Relaxed point defects in Fe7Pt6 (R-3m)

Each is one defect in a periodic cell, named by the atoms that it adds and removes. Nearby atoms may have rearranged, and its site needn't be the most stable one. Unless it was free, the lattice is the bulk crystal's, which may come from another functional.

One interstitial B atom (BFe56Pt48, net moment 177 μB), relaxed in r2SCAN with the lattice free:
105
Lattice="9.697 0.0111 0.0032 4.8389 -8.4034 0.0032 19.3752 -11.1863 -17.3723" pbc="T T T"
Pt 24.208 -16.792 -17.062
Pt 29.07 -16.786 -17.067
Pt 21.789 -12.585 -17.07
Pt 26.638 -12.596 -17.059
Fe 21.786 -16.791 -15.402
Fe 26.641 -16.804 -15.37
Fe 25.381 -14.761 -15.413
Fe 20.585 -14.665 -15.375
Fe 23 -14.69 -15.372
Fe 27.858 -14.691 -15.398
Fe 19.388 -12.599 -15.377
Fe 24.232 -12.608 -15.398
Fe 20.618 -10.486 -15.398
Fe 23.027 -10.468 -15.375
Fe 25.441 -10.472 -15.381
Fe 18.155 -10.504 -15.295
Pt 24.207 -16.809 -14.302
Pt 29.051 -16.736 -14.32
Pt 26.601 -12.69 -14.343
Pt 21.854 -12.578 -14.323
Pt 26.621 -15.384 -13.026
Pt 21.79 -15.249 -13.027
Pt 19.339 -13.992 -13.038
Pt 24.238 -14.008 -13.036
B 17.707 -11.287 -13.034
Pt 19.69 -11.228 -13.027
Pt 24.246 -11.215 -13.027
Pt 21.931 -9.721 -13.038
Pt 16.766 -9.54 -13.041
Pt 19.372 -8.407 -11.763
Pt 16.884 -12.689 -11.722
Pt 21.852 -12.579 -11.742
Pt 14.516 -8.341 -11.745
Fe 18.161 -10.508 -10.773
Fe 18.14 -14.7 -10.667
Fe 20.595 -14.673 -10.69
Fe 22.998 -14.7 -10.692
Fe 19.384 -12.585 -10.684
Fe 24.219 -12.59 -10.663
Fe 15.73 -10.487 -10.692
Fe 20.598 -10.495 -10.663
Fe 23.039 -10.473 -10.69
Fe 16.945 -8.365 -10.67
Fe 21.81 -8.393 -10.693
Fe 25.398 -14.77 -10.649
Pt 16.947 -12.61 -9.006
Pt 21.799 -12.588 -8.995
Pt 14.542 -8.401 -8.998
Pt 19.386 -8.398 -9.003
Fe 12.117 -9.802 -8.673
Fe 16.977 -9.814 -8.696
Fe 14.538 -5.597 -8.676
Fe 19.374 -5.593 -8.669
Pt 14.534 -11.198 -8.361
Pt 19.363 -11.195 -8.378
Pt 12.111 -7.01 -8.354
Pt 16.963 -6.99 -8.363
Fe 12.107 -11.209 -6.666
Fe 16.954 -11.204 -6.673
Fe 10.891 -9.101 -6.667
Fe 13.33 -9.097 -6.665
Fe 15.744 -9.094 -6.675
Fe 18.175 -9.09 -6.673
Fe 9.688 -7.01 -6.67
Fe 14.536 -7.005 -6.668
Fe 8.472 -4.896 -6.665
Fe 10.908 -4.896 -6.67
Fe 13.317 -4.894 -6.67
Fe 15.754 -4.89 -6.672
Pt 14.534 -11.201 -5.615
Pt 19.377 -11.196 -5.623
Pt 12.111 -7 -5.61
Pt 16.96 -6.995 -5.616
Pt 9.683 -8.405 -4.357
Pt 14.535 -8.397 -4.354
Pt 7.262 -4.2 -4.36
Pt 12.113 -4.194 -4.36
Pt 12.11 -9.802 -4.332
Pt 16.956 -9.796 -4.335
Pt 9.691 -5.603 -4.336
Pt 14.537 -5.597 -4.335
Pt 7.261 -7.005 -3.077
Pt 12.111 -7.001 -3.066
Pt 4.843 -2.803 -3.086
Pt 9.69 -2.794 -3.077
Fe 8.465 -9.109 -2.024
Fe 10.902 -9.109 -2.023
Fe 13.316 -9.104 -2.016
Fe 15.748 -9.097 -2.015
Fe 9.687 -6.997 -2.02
Fe 14.536 -6.989 -2.017
Fe 6.045 -4.907 -2.026
Fe 8.484 -4.903 -2.031
Fe 10.896 -4.901 -2.027
Fe 13.329 -4.899 -2.025
Fe 7.266 -2.794 -2.026
Fe 12.114 -2.785 -2.028
Pt 7.264 -7 -0.33
Pt 12.119 -7.013 -0.311
Pt 4.834 -2.808 -0.342
Pt 9.692 -2.793 -0.331
Fe 9.683 -8.404 -0.017
Fe 14.508 -8.388 0.007
Fe 7.268 -4.213 -0.024
Fe 12.11 -4.188 -0.02
